Relaxed point defects in AgAlSi3O8 (P-1)

Each is one defect in a periodic cell, named by the atoms that it adds and removes. Nearby atoms may have rearranged, and its site needn't be the most stable one. Unless it was free, the lattice is the bulk crystal's, which may come from another functional.

Al in place of one O atom (Ag8Al9O63Si24, charge +3), loosely relaxed in r2SCAN:
104
Lattice="8.495 -7.3299 -0.1816 9.5263 3.8124 -6.4604 1.1736 -0.0702 12.7608" pbc="T T T"
O 9.106 2.329 -5.465
Al 10.784 1.782 -5.355
Si 14.95 -1.124 -5.344
O 10.969 0.326 -4.378
O 6.759 2.609 -4.34
O 14.802 -2.166 -4.122
Si 14.177 -3.688 -3.884
Si 10.843 0.256 -2.764
O 14.064 -3.92 -2.304
O 10.196 -1.206 -2.316
O 9.723 1.327 -2.294
O 10.68 -3.749 -1.989
O 17.499 -3.599 -2.013
O 5.283 0.536 -2.048
O 12.272 0.474 -2.039
Ag 6.688 -1.301 -1.862
Ag 14.066 -1.104 -1.857
Si 10.46 -5.196 -1.315
Si 10.436 -2.339 -1.215
Al 5.834 1.966 -1.175
Si 9.021 2.234 -1.171
O 8.871 -5.39 -0.987
O 16.157 -1.691 -0.774
O 7.535 1.736 -0.781
O 4.461 -1.966 -0.328
O 11.659 -1.955 -0.27
O 9.134 -2.675 -0.182
O 13.379 -5.316 0.118
O 9.905 2.268 0.179
O 10.737 -4.937 0.346
O 6.982 -4.986 0.454
Al 8.817 -4.37 0.619
O 6.783 -1.531 0.738
O 13.967 -1.465 0.787
Al 15.666 -1.733 0.903
Si 5.257 -1.95 1.074
Si 12.498 -1.938 1.129
Si 11.205 2.444 1.137
Si 12.252 -4.918 1.151
Al 8.398 -1.776 1.217
Ag 7.492 1.405 1.571
O 5.216 -3.456 1.699
O 12.402 -3.44 1.76
O 16.158 -3.178 1.762
O 9.244 -0.443 1.836
O 2.004 -0.643 1.908
Ag 8.542 -6.798 2.111
O 4.625 -0.938 2.135
O 11.812 -0.934 2.167
O 12.031 -5.922 2.401
O 10.894 1.533 2.468
Si 10.571 -0.055 2.706
Si 3.314 -0.221 2.769
Si 8.752 -3.464 3.319
Si 15.925 -3.425 3.33
O 8.3 -5.026 3.632
O 7.028 2.32 3.701
O 7.555 -2.461 3.791
O 14.676 -2.525 3.824
O 10.142 -3.115 4.059
O 17.23 -3.098 4.265
O 3.177 -0.516 4.327
O 10.404 -0.31 4.275
O 14.031 -0.056 4.394
O 6.659 -0.106 4.49
Ag 11.914 -4.743 4.551
Ag 10.372 2.4 4.68
Si 8.021 -5.894 5.023
Si 6.738 -1.651 4.985
Si 14.052 -1.573 4.958
Si 6.778 1.403 5.049
Al 10.849 -1.808 5.07
O 5.29 -2.302 5.214
Al 3.569 -1.973 5.198
O 12.573 -2.074 5.337
O 13.977 -5.46 5.688
O 12.53 1.662 5.754
O 8.132 1.622 5.927
O 9.264 -5.657 6.007
O 15.129 -1.585 6.212
O 7.595 -1.694 6.36
O 10.208 -1.831 6.694
O 3.018 -1.877 6.864
O 11.569 -5.003 7.032
Al 13.271 -5.313 7.29
Si 10.143 -5.653 7.376
Si 8.821 -1.408 7.383
Si 8.788 1.629 7.415
Ag 12.282 -2.247 7.915
O 8.828 0.108 7.941
Ag 4.954 -2.675 8.009
O 13.939 -3.884 8.097
O 1.786 0.157 8.114
O 6.796 -4.141 8.162
O 9.366 -4.813 8.527
O 5.004 0.62 8.472
O 8.571 -2.28 8.746
Si 8.146 -3.838 8.97
Si 5.042 0.166 9.989
O 4.631 -1.42 10.122
O 7.937 -3.995 10.571
O 3.87 0.89 10.912
Al 8.299 -5.452 11.407
Si 4.392 -2.369 11.436

Al in place of one O atom (Ag8Al9O63Si24, charge -1), loosely relaxed in r2SCAN:
104
Lattice="8.495 -7.3299 -0.1816 9.5263 3.8124 -6.4604 1.1736 -0.0702 12.7608" pbc="T T T"
O 15.781 -1.676 -6.369
Si 14.579 -1.254 -5.411
O 9.19 2.349 -5.408
Al 10.905 2.122 -5.316
O 11.34 0.763 -4.326
O 6.811 2.701 -4.316
O 14.45 -2.193 -4.084
Si 14.099 -3.782 -3.84
Si 11.188 0.304 -2.801
O 10.805 -1.294 -2.669
O 14.048 -4.005 -2.258
O 17.481 -3.745 -2.057
O 9.997 1.16 -2.111
O 10.516 -3.776 -2.034
O 5.178 0.508 -1.978
O 12.56 0.49 -1.959
Ag 14.212 -1.107 -1.879
Ag 7.131 -1.015 -1.8
Si 10.332 -5.405 -1.688
Si 10.582 -2.308 -1.385
Al 5.884 1.889 -1.152
Si 9.046 2.098 -1.22
O 7.583 1.458 -1.105
O 16.106 -1.884 -0.731
O 9.256 -1.885 -0.589
O 11.867 -2.196 -0.395
O 4.419 -2.07 -0.281
O 13.9 -5.288 0.342
O 9.677 2.225 0.271
O 6.823 -1.633 0.587
Al 10.485 -5.897 0.67
Al 15.592 -1.658 0.924
O 13.907 -1.205 0.889
Si 5.362 -2.097 1.034
Al 8.511 -1.786 0.98
Si 12.502 -1.956 1.085
Si 10.993 2.43 1.194
Ag 8.21 -5.749 1.282
Si 12.591 -4.952 1.28
Ag 7.255 1.152 1.644
O 5.304 -3.591 1.657
O 2.436 -0.281 1.657
O 12.73 -3.397 1.816
O 15.912 -3.099 1.817
O 9.004 -0.322 1.826
O 8.84 -3.097 2.046
O 11.514 -1.049 1.975
O 4.844 -1.12 2.206
O 10.83 1.462 2.501
Si 10.377 -0.111 2.661
Si 3.672 -0.165 2.775
O 4.276 1.37 2.82
Si 15.856 -3.419 3.38
Si 8.589 -3.471 3.576
O 8.125 -5.038 3.714
O 6.96 2.333 3.748
O 17.247 -3.22 4.129
O 7.332 -2.594 4.116
O 14.753 -2.479 4.112
O 3.211 -0.551 4.247
O 10.246 -0.434 4.22
O 13.821 -0.049 4.409
Ag 11.84 -4.718 4.486
O 9.89 -3.25 4.507
O 6.734 -0.093 4.548
Ag 10.77 2.893 4.573
Si 7.962 -6.043 4.977
Si 13.812 -1.563 5.02
O 12.358 -2.211 5.08
Si 6.818 1.427 5.095
Al 10.674 -1.83 5.153
Si 6.743 -1.573 5.205
Al 3.582 -1.868 5.312
O 5.276 -2.045 5.645
O 13.977 -5.491 5.686
O 12.527 1.851 5.754
O 9.231 -5.851 5.957
O 8.146 1.622 6.013
O 7.71 -1.538 6.496
O 14.346 -1.434 6.556
O 2.81 -1.735 6.86
O 10.303 -1.667 6.866
O 11.591 -5.355 6.992
Si 10.072 -5.741 7.341
Al 13.299 -5.599 7.285
Si 8.875 1.719 7.465
Si 8.894 -1.285 7.554
Ag 12.076 -2.721 8.001
O 6.846 -4.067 8.067
Ag 4.939 -2.587 8.055
O 8.896 0.223 8.116
O 13.88 -4.188 8.172
O 1.494 0.127 8.233
O 5.388 0.252 8.234
O 9.412 -4.6 8.263
O 8.589 -2.21 8.863
Si 8.169 -3.807 8.953
Si 5.103 0.126 9.816
O 12.373 -6.184 9.865
O 4.612 -1.419 10.139
O 7.915 -4.105 10.5
O 9.971 -5.846 10.75
Al 8.353 -5.58 11.338
Si 4.363 -2.354 11.458

Al in place of one O atom (Ag8Al9O63Si24, charge -3), loosely relaxed in r2SCAN:
104
Lattice="8.495 -7.3299 -0.1816 9.5263 3.8124 -6.4604 1.1736 -0.0702 12.7608" pbc="T T T"
O 15.733 -1.805 -6.336
Si 14.596 -1.269 -5.39
Al 10.866 2.023 -5.367
O 9.148 2.327 -5.221
O 15.166 -4.609 -4.508
O 11.309 0.564 -4.539
O 14.382 -2.149 -4.027
Si 14.008 -3.722 -3.789
Si 11.292 0.313 -2.966
O 10.874 -1.257 -2.775
O 10.202 1.3 -2.26
O 14.02 -4.019 -2.225
O 12.699 0.573 -2.212
O 17.577 -3.657 -2.129
O 5.206 0.489 -2.073
O 10.44 -3.65 -1.928
Ag 7.071 -1.035 -1.881
Ag 14.592 -0.821 -1.923
Si 10.502 -5.2 -1.425
Si 10.528 -2.117 -1.419
O 7.71 1.465 -1.413
Si 9.152 2.139 -1.376
Al 6.022 1.837 -1.288
O 9.037 -5.792 -1.211
O 9.183 -1.475 -0.83
O 15.937 -2.383 -0.499
O 11.824 -1.893 -0.471
O 4.36 -2.032 -0.287
O 11.558 -5.305 -0.192
O 9.662 2.217 0.172
O 5.628 1.893 0.403
O 6.81 -1.591 0.518
Al 8.543 -1.902 0.795
Si 12.712 -5.027 0.911
Si 5.364 -2.075 1.001
Si 12.494 -1.939 0.999
O 13.914 -1.17 0.974
Al 15.551 -1.77 1.065
Si 10.983 2.344 1.109
O 12.819 -3.481 1.38
Al 9.224 -4.089 1.59
O 5.32 -3.58 1.593
Ag 7.325 1.069 1.72
Ag 8.505 -6.371 1.807
O 2.291 -0.531 1.785
O 9.012 -0.473 1.793
O 15.947 -3.157 1.982
O 11.581 -1.145 2.058
O 4.822 -1.131 2.179
O 4.121 1.327 2.387
O 10.804 1.358 2.394
Si 10.373 -0.224 2.629
Si 3.582 -0.195 2.67
Ag 10.805 -4.699 3.385
Si 15.967 -3.394 3.542
Si 8.428 -3.433 3.73
O 7.117 2.35 3.885
O 7.226 -2.29 3.995
O 17.424 -3.125 4.172
O 14.808 -2.491 4.233
O 3.365 -0.412 4.245
O 10.247 -0.419 4.205
O 7.551 -4.762 4.305
O 13.857 -0.062 4.412
Ag 10.627 2.698 4.522
O 6.51 0.032 4.746
O 9.458 -3.066 4.981
O 12.31 -2.139 5.124
Si 13.793 -1.568 5.07
Si 7.801 -6.081 5.169
Al 3.602 -1.829 5.209
Al 10.598 -1.805 5.207
Si 6.844 1.515 5.247
Si 6.675 -1.49 5.253
O 5.251 -2.093 5.717
O 12.443 1.816 5.677
O 14.133 -5.194 5.87
O 9.095 -5.886 6.113
O 8.247 1.547 6.079
O 7.628 -1.472 6.566
O 14.33 -1.42 6.601
O 2.759 -1.846 6.729
O 10.295 -1.422 6.914
O 11.536 -5.34 6.991
Al 13.225 -5.454 7.3
Si 10.072 -5.809 7.389
Si 8.849 -1.264 7.593
Si 8.822 1.696 7.591
Ag 12.142 -2.498 7.858
Ag 4.889 -2.644 8.067
O 6.903 -4.198 8.162
O 1.576 0.013 8.215
O 13.738 -4.105 8.317
O 8.757 0.212 8.272
O 5.182 0.367 8.269
O 9.472 -4.787 8.481
O 8.631 -2.314 8.823
Si 8.231 -3.902 9.033
Si 5.027 0.165 9.852
O 4.57 -1.408 10.121
O 12.337 -6.179 10.16
O 8.079 -4.127 10.608
Si 4.326 -2.356 11.44
Al 8.494 -5.543 11.572

Al in place of one O atom (Ag8Al9O63Si24, charge +2, atomic moments summing to 0.6 μB), loosely relaxed in r2SCAN:
104
Lattice="8.495 -7.3299 -0.1816 9.5263 3.8124 -6.4604 1.1736 -0.0702 12.7608" pbc="T T T"
Al 10.847 1.768 -5.534
O 9.171 2.295 -5.493
Si 14.791 -1.127 -5.325
O 11.109 0.338 -4.59
O 6.854 2.713 -4.307
O 14.654 -2.12 -4.059
Si 14.164 -3.691 -3.861
Si 11.045 0.305 -2.982
O 10.594 -1.24 -2.664
O 9.907 1.354 -2.43
O 14.073 -3.962 -2.288
O 12.45 0.63 -2.263
O 5.178 0.53 -2.062
O 17.441 -3.634 -1.987
Ag 7.022 -1.04 -1.898
O 10.775 -3.734 -1.835
Ag 14.092 -1.038 -1.815
Si 10.653 -2.187 -1.353
Si 9.058 2.126 -1.284
Al 5.911 1.893 -1.248
O 7.605 1.49 -1.08
Si 10.692 -5.155 -1.044
O 15.993 -1.824 -0.66
O 9.051 -5.301 -0.587
O 9.347 -1.995 -0.464
O 12.005 -1.765 -0.543
O 4.345 -2.01 -0.326
O 9.841 2.172 0.116
O 13.732 -5.367 0.194
O 6.766 -5.172 0.428
O 6.804 -1.614 0.503
Si 12.283 -4.999 0.807
Si 5.306 -1.966 0.966
Si 12.45 -1.93 1.025
Al 8.459 -1.774 0.977
Al 8.442 -5.039 1.137
Al 15.64 -1.711 1.055
Si 11.13 2.39 1.075
O 13.942 -1.411 1.179
O 12.235 -3.495 1.412
O 5.263 -3.431 1.689
Ag 7.083 1.099 1.661
O 2.219 -0.788 1.752
O 8.657 -3.395 1.877
O 16.261 -3.128 1.853
O 11.447 -1.096 1.95
O 4.836 -0.859 2.042
O 8.934 -0.424 1.96
O 12.004 -5.917 2.144
Ag 8.791 -7.116 2.352
O 10.842 1.444 2.379
Si 3.455 -0.208 2.61
Si 10.377 -0.106 2.645
Si 16.094 -3.416 3.411
Si 8.654 -3.435 3.575
O 8.092 -4.945 3.825
O 7.177 2.342 3.773
O 14.863 -2.545 3.992
O 7.555 -2.372 4.018
O 10.103 -3.177 4.184
O 3.304 -0.398 4.194
O 10.369 -0.341 4.226
O 17.452 -3.094 4.288
O 14.037 -0.087 4.292
Ag 11.912 -4.845 4.393
Ag 10.521 2.507 4.55
O 6.62 -0.039 4.557
Si 14.019 -1.575 4.945
Si 7.874 -5.939 5.115
Al 3.596 -1.851 5.132
Al 10.816 -1.8 5.063
Si 6.729 -1.542 5.142
Si 6.805 1.464 5.106
O 12.531 -2.113 5.187
O 5.291 -2.201 5.383
O 12.458 1.634 5.549
O 13.971 -5.367 5.669
O 8.123 1.592 6.035
O 9.123 -5.695 6.086
O 14.822 -1.493 6.366
O 7.552 -1.523 6.537
O 10.195 -1.744 6.698
O 2.941 -1.839 6.755
O 11.526 -5.096 6.934
Al 13.23 -5.326 7.261
Si 10.107 -5.705 7.378
Si 8.855 -1.332 7.48
Si 8.845 1.662 7.477
Ag 12.259 -2.336 7.85
Ag 4.949 -2.637 7.958
O 13.941 -3.952 8.109
O 1.695 0.092 8.098
O 8.894 0.166 8.098
O 6.889 -4.102 8.179
O 4.931 0.607 8.443
O 9.45 -4.804 8.552
O 8.669 -2.263 8.811
Si 8.231 -3.83 9.016
Si 4.932 0.194 9.978
O 4.599 -1.419 10.051
O 8.066 -4.033 10.607
O 3.73 0.916 10.867
Si 4.376 -2.399 11.332
Al 8.516 -5.438 11.464

Al in place of one O atom (Ag8Al9O63Si24, charge -2, atomic moments summing to 0.4 μB), loosely relaxed in r2SCAN:
104
Lattice="8.495 -7.3299 -0.1816 9.5263 3.8124 -6.4604 1.1736 -0.0702 12.7608" pbc="T T T"
O 15.885 -1.793 -6.242
Si 14.664 -1.263 -5.384
Al 10.866 1.973 -5.399
O 9.159 2.357 -5.242
O 11.287 0.523 -4.553
O 15.183 -4.602 -4.505
O 14.414 -2.142 -4.028
Si 14.02 -3.714 -3.793
Si 11.278 0.317 -2.972
O 10.891 -1.256 -2.768
O 10.181 1.31 -2.281
O 14.02 -4.002 -2.227
O 12.69 0.591 -2.229
O 17.533 -3.652 -2.122
O 5.181 0.509 -2.048
O 10.421 -3.65 -1.919
Ag 7.067 -1.008 -1.902
Ag 14.519 -0.854 -1.903
Si 10.483 -5.197 -1.41
Si 10.542 -2.114 -1.421
O 7.691 1.462 -1.393
Si 9.135 2.138 -1.379
Al 6.005 1.855 -1.276
O 9.019 -5.773 -1.132
O 9.21 -1.449 -0.825
O 15.909 -2.302 -0.521
O 11.83 -1.926 -0.448
O 4.338 -2.024 -0.278
O 11.519 -5.278 -0.16
O 9.662 2.214 0.162
O 5.609 1.936 0.422
O 6.797 -1.572 0.477
Al 8.519 -1.833 0.766
Si 12.689 -5.023 0.926
Si 5.363 -2.063 0.987
Si 12.468 -1.954 1.039
O 13.891 -1.207 1.045
Al 15.544 -1.758 1.076
Si 10.982 2.349 1.099
O 12.696 -3.502 1.474
Al 9.217 -4.073 1.608
O 5.356 -3.563 1.593
Ag 7.33 1.114 1.707
Ag 8.674 -6.452 1.837
O 2.312 -0.592 1.757
O 8.977 -0.455 1.817
O 15.983 -3.17 1.943
O 11.508 -1.183 2.072
O 4.86 -1.101 2.172
O 4.035 1.339 2.402
O 10.799 1.358 2.382
Si 10.345 -0.208 2.644
Si 3.584 -0.22 2.656
Ag 10.583 -5.106 3.498
Si 15.977 -3.409 3.505
Si 8.458 -3.417 3.764
O 7.112 2.342 3.865
O 7.296 -2.261 4.02
O 17.421 -3.143 4.168
O 14.828 -2.489 4.182
O 3.347 -0.412 4.234
O 10.234 -0.409 4.222
O 7.562 -4.759 4.257
O 13.896 -0.055 4.381
Ag 10.604 2.665 4.524
O 6.507 0.038 4.76
O 9.61 -3.133 4.909
Si 13.845 -1.557 5.042
O 12.357 -2.11 5.125
Si 7.78 -6.063 5.159
Al 3.605 -1.826 5.207
Al 10.649 -1.791 5.212
Si 6.84 1.526 5.243
Si 6.686 -1.48 5.265
O 12.427 1.779 5.647
O 5.26 -2.101 5.697
O 14.129 -5.179 5.863
O 9.087 -5.87 6.09
O 8.249 1.571 6.07
O 7.649 -1.485 6.568
O 14.436 -1.426 6.551
O 2.764 -1.842 6.726
O 10.305 -1.457 6.914
O 11.526 -5.332 6.98
Al 13.22 -5.434 7.296
Si 10.062 -5.801 7.379
Si 8.866 -1.263 7.596
Si 8.831 1.711 7.579
Ag 12.178 -2.474 7.854
Ag 4.894 -2.632 8.059
O 6.886 -4.176 8.158
O 1.562 0.021 8.2
O 13.749 -4.084 8.31
O 8.794 0.222 8.254
O 5.168 0.395 8.284
O 9.45 -4.784 8.47
O 8.633 -2.302 8.834
Si 8.218 -3.889 9.027
Si 5.011 0.179 9.863
O 4.569 -1.4 10.113
O 12.301 -6.194 10.188
O 8.058 -4.13 10.601
Si 4.328 -2.357 11.422
Al 8.479 -5.552 11.534

Al in place of one Ag atom (Ag7Al9O64Si24, charge +2), loosely relaxed in r2SCAN:
104
Lattice="8.495 -7.3299 -0.1816 9.5263 3.8124 -6.4604 1.1736 -0.0702 12.7608" pbc="T T T"
Si 14.853 -1.287 -5.258
Al 10.755 2.1 -5.298
O 9.038 2.786 -5.312
O 11.11 0.682 -4.41
O 6.666 2.6 -4.273
O 14.523 -2.207 -3.966
Si 14.022 -3.772 -3.773
Si 11.053 0.241 -2.858
O 10.654 -1.359 -2.704
O 13.932 -4.05 -2.207
O 17.486 -3.769 -2.159
O 9.853 1.094 -2.198
O 12.451 0.506 -2.093
O 5.073 0.479 -1.87
O 10.16 -3.808 -1.8
Ag 6.989 -0.979 -1.836
Ag 14.257 -0.962 -1.846
Si 10.334 -2.24 -1.346
Si 9.037 2.091 -1.25
Si 10.398 -5.26 -1.132
Al 5.859 1.859 -1.114
O 7.562 1.512 -1.033
O 16.336 -1.729 -0.814
O 8.972 -1.74 -0.647
O 8.947 -5.87 -0.501
O 4.485 -2.176 -0.406
O 11.631 -2.115 -0.388
O 11.299 -5.145 0.176
O 9.798 2.248 0.168
O 6.838 -5.628 0.638
O 14.002 -1.434 0.626
O 5.416 1.993 0.576
Al 15.726 -1.681 0.86
O 6.617 -1.368 0.944
Si 12.516 -1.948 0.966
Al 8.345 -1.709 0.996
Si 12.569 -4.918 1.149
Si 5.159 -2.025 1.057
Si 11.11 2.43 1.105
Al 8.476 -6.501 1.22
Ag 7.446 1.227 1.632
O 5.328 -3.552 1.66
O 12.585 -3.409 1.704
O 8.715 -3.225 1.784
O 16.183 -3.097 1.788
O 4.08 -1.14 1.913
O 11.769 -0.923 1.949
O 9.134 -0.411 1.868
O 1.624 -0.052 1.902
O 12.265 -5.902 2.429
O 10.873 1.491 2.43
Si 10.535 -0.119 2.622
Si 3.14 -0.073 2.707
O 8.361 -5.231 3.364
Si 8.714 -3.541 3.353
Si 15.983 -3.365 3.353
O 7.063 2.387 3.757
O 14.77 -2.435 3.888
O 10.102 -3.264 4.134
O 7.538 -2.722 4.14
O 2.99 -0.491 4.228
O 10.49 -0.425 4.197
O 17.324 -3.118 4.271
O 6.93 -0.113 4.432
Ag 12.019 -4.739 4.526
O 13.721 -0.096 4.516
Ag 10.491 2.493 4.508
Si 8.099 -6.055 4.83
Al 10.817 -1.916 5.043
Si 13.964 -1.622 5.018
Si 6.917 1.391 5.049
Si 6.812 -1.613 5.087
Al 3.553 -1.863 5.166
O 12.528 -2.289 5.31
O 5.283 -2.041 5.301
O 9.4 -5.835 5.76
O 12.509 1.929 5.836
O 5.604 1.694 5.913
O 8.257 1.693 5.958
O 14.962 -1.605 6.324
O 7.555 -1.483 6.534
O 10.18 -1.826 6.682
O 2.938 -1.8 6.806
O 11.614 -5.184 6.939
Si 10.125 -5.718 7.218
Al 13.297 -5.504 7.282
Si 8.87 -1.32 7.464
Si 8.802 1.765 7.477
Ag 11.983 -2.667 7.946
Ag 4.958 -2.572 7.983
O 9.083 0.241 7.955
O 1.638 0.145 8.104
O 9.355 -4.7 8.207
O 6.793 -4.096 8.244
O 13.835 -4.064 8.157
O 5.04 0.452 8.486
O 8.614 -2.229 8.816
Si 8.215 -3.837 8.982
Si 4.893 0.141 10.042
O 4.485 -1.452 10.159
O 12.139 -6.356 10.543
O 8.232 -4.177 10.575
Si 4.303 -2.385 11.483
Al 8.445 -5.561 11.58

Al in place of one Ag atom (Ag7Al9O64Si24, charge +1, atomic moments summing to 0.5 μB), loosely relaxed in r2SCAN:
104
Lattice="8.495 -7.3299 -0.1816 9.5263 3.8124 -6.4604 1.1736 -0.0702 12.7608" pbc="T T T"
O 9.091 2.626 -5.467
Al 10.794 1.972 -5.376
Si 14.851 -1.285 -5.333
O 11.12 0.569 -4.445
O 6.732 2.651 -4.304
O 14.55 -2.178 -4.009
Si 14.083 -3.741 -3.794
Si 11.066 0.246 -2.866
O 10.635 -1.337 -2.677
O 14.011 -4.02 -2.226
O 9.929 1.191 -2.213
O 17.471 -3.702 -2.057
O 12.478 0.492 -2.115
Ag 14.277 -0.976 -1.856
O 5.127 0.5 -1.932
O 10.197 -3.799 -1.847
Ag 7.024 -1.001 -1.791
Si 10.359 -2.252 -1.341
Si 10.403 -5.279 -1.227
Al 5.901 1.87 -1.15
Si 9.06 2.133 -1.238
O 7.599 1.493 -1.061
O 8.949 -5.926 -0.714
O 16.22 -1.737 -0.726
O 9.021 -1.767 -0.604
O 4.497 -2.161 -0.415
O 11.666 -2.121 -0.396
O 11.288 -5.195 0.101
O 9.78 2.237 0.213
O 6.719 -5.635 0.433
O 5.405 1.98 0.526
O 13.933 -1.382 0.75
O 6.68 -1.375 0.838
Al 15.647 -1.668 0.925
Si 5.24 -2.05 1.023
Si 12.47 -1.982 1.01
Al 8.386 -1.725 1.03
Al 8.557 -6.584 1.103
Si 12.541 -4.969 1.098
Si 11.104 2.423 1.128
O 5.408 -3.563 1.617
Ag 7.393 1.213 1.614
O 12.554 -3.468 1.683
O 16.095 -3.123 1.769
O 1.814 -0.287 1.791
O 8.747 -3.186 1.885
O 9.089 -0.371 1.897
O 4.286 -1.182 1.996
O 11.66 -1.03 2.014
O 12.265 -5.953 2.376
O 10.908 1.461 2.44
Si 3.221 -0.162 2.669
Si 10.49 -0.119 2.658
Si 15.961 -3.393 3.335
Si 8.696 -3.476 3.46
O 8.27 -5.04 3.671
O 7.035 2.369 3.737
O 14.775 -2.475 3.943
O 10.106 -3.206 4.215
O 17.347 -3.138 4.155
O 7.544 -2.554 4.155
O 3.05 -0.501 4.216
O 10.432 -0.367 4.244
O 13.812 -0.098 4.397
Ag 11.876 -4.786 4.504
O 6.761 -0.072 4.476
Ag 10.499 2.496 4.511
Si 8.034 -5.991 4.961
Si 13.949 -1.6 5.006
Al 10.795 -1.853 5.087
Si 6.763 -1.56 5.141
Si 6.829 1.433 5.056
Al 3.548 -1.875 5.168
O 12.497 -2.217 5.293
O 5.266 -2.08 5.394
O 14.011 -5.503 5.7
O 12.53 1.813 5.748
O 9.319 -5.837 5.932
O 8.174 1.66 5.964
O 14.813 -1.538 6.382
O 7.529 -1.433 6.574
O 10.17 -1.795 6.729
O 2.91 -1.796 6.793
O 11.589 -5.174 7.019
Si 10.115 -5.728 7.332
Al 13.286 -5.459 7.29
Si 8.812 1.746 7.446
Si 8.85 -1.305 7.497
Ag 12.065 -2.587 7.93
Ag 4.963 -2.555 7.955
O 9.045 0.241 7.999
O 13.867 -4.055 8.183
O 1.657 0.117 8.186
O 6.792 -4.098 8.261
O 9.372 -4.72 8.35
O 5.11 0.449 8.413
O 8.59 -2.225 8.835
Si 8.195 -3.824 9.02
Si 4.957 0.152 9.974
O 4.552 -1.439 10.117
O 12.203 -6.325 10.43
O 8.162 -4.132 10.608
Si 4.358 -2.403 11.418
Al 8.432 -5.582 11.497

Si in place of one O atom (Ag8Al8O63Si25, charge +2), loosely relaxed in r2SCAN:
104
Lattice="8.495 -7.3299 -0.1816 9.5263 3.8124 -6.4604 1.1736 -0.0702 12.7608" pbc="T T T"
Al 10.845 1.737 -5.523
Si 14.811 -1.092 -5.318
O 11.1 0.292 -4.597
O 6.91 2.697 -4.233
O 14.709 -2.116 -4.084
Si 14.198 -3.682 -3.871
Si 11.05 0.277 -2.987
O 10.628 -1.278 -2.674
O 9.888 1.289 -2.426
O 14.042 -3.924 -2.297
O 12.453 0.606 -2.265
O 17.559 -3.627 -2.036
O 5.158 0.572 -2.026
Ag 6.947 -1.046 -1.939
O 10.818 -3.748 -1.834
Ag 14.103 -1.083 -1.788
Si 10.67 -2.202 -1.353
Si 9.09 2.14 -1.303
Al 5.91 1.948 -1.234
O 7.61 1.577 -1.061
Si 10.7 -5.147 -1.021
O 15.979 -1.994 -0.652
O 9.015 -5.178 -0.57
O 9.341 -2.029 -0.495
O 11.994 -1.769 -0.509
O 4.35 -1.996 -0.327
O 9.891 2.183 0.091
O 13.725 -5.31 0.211
O 6.817 -5.063 0.423
O 6.8 -1.605 0.477
Si 12.265 -5.008 0.832
Al 8.45 -1.789 0.936
Si 5.306 -1.943 0.965
Si 8.441 -5.098 1.124
Si 12.444 -1.955 1.054
Al 15.647 -1.792 1.05
Si 11.166 2.381 1.069
O 13.954 -1.503 1.196
O 12.155 -3.509 1.446
O 5.256 -3.403 1.702
Ag 7.132 1.143 1.652
O 8.606 -3.474 1.816
O 2.23 -0.873 1.817
O 16.311 -3.156 1.897
O 8.965 -0.454 1.917
O 11.498 -1.077 1.995
O 4.857 -0.831 2.04
O 11.983 -5.946 2.146
Ag 8.8 -7.032 2.272
O 10.835 1.447 2.374
Si 3.458 -0.235 2.634
Si 10.383 -0.106 2.639
Si 16.101 -3.419 3.453
Si 8.641 -3.435 3.555
O 7.178 2.342 3.808
O 7.59 -2.286 3.906
O 8.034 -4.861 3.959
O 14.848 -2.55 3.988
O 10.114 -3.151 4.104
O 3.335 -0.416 4.22
O 10.341 -0.324 4.223
O 14.056 -0.07 4.28
Ag 11.903 -4.804 4.372
O 17.44 -3.071 4.352
O 6.579 -0.028 4.562
Ag 10.507 2.496 4.568
Si 14.032 -1.554 4.94
Al 10.816 -1.791 5.036
Si 7.893 -5.966 5.139
Al 3.62 -1.886 5.129
Si 6.735 -1.548 5.081
Si 6.75 1.467 5.127
O 12.537 -2.073 5.195
O 5.319 -2.261 5.317
O 13.884 -5.372 5.642
O 12.468 1.633 5.557
O 9.11 -5.706 6.149
O 8.023 1.61 6.107
O 14.883 -1.47 6.337
O 7.563 -1.556 6.474
O 10.192 -1.768 6.668
O 2.988 -1.873 6.769
O 11.5 -5.037 7.014
O 10.336 2.163 7.232
Al 13.211 -5.301 7.268
Si 10.103 -5.712 7.431
Si 8.847 -1.357 7.439
Si 8.836 1.64 7.499
Ag 12.262 -2.343 7.838
Ag 4.955 -2.684 7.958
O 6.875 -4.136 8.107
O 14.003 -3.935 8.051
O 1.753 0.076 8.107
O 8.871 0.128 8.085
O 4.921 0.651 8.473
O 9.408 -4.867 8.635
O 8.647 -2.294 8.765
Si 8.185 -3.844 8.987
Si 4.918 0.218 10.001
O 4.609 -1.401 10.054
O 7.956 -3.995 10.58
O 3.691 0.901 10.9
Si 4.382 -2.386 11.332
Al 8.491 -5.369 11.43
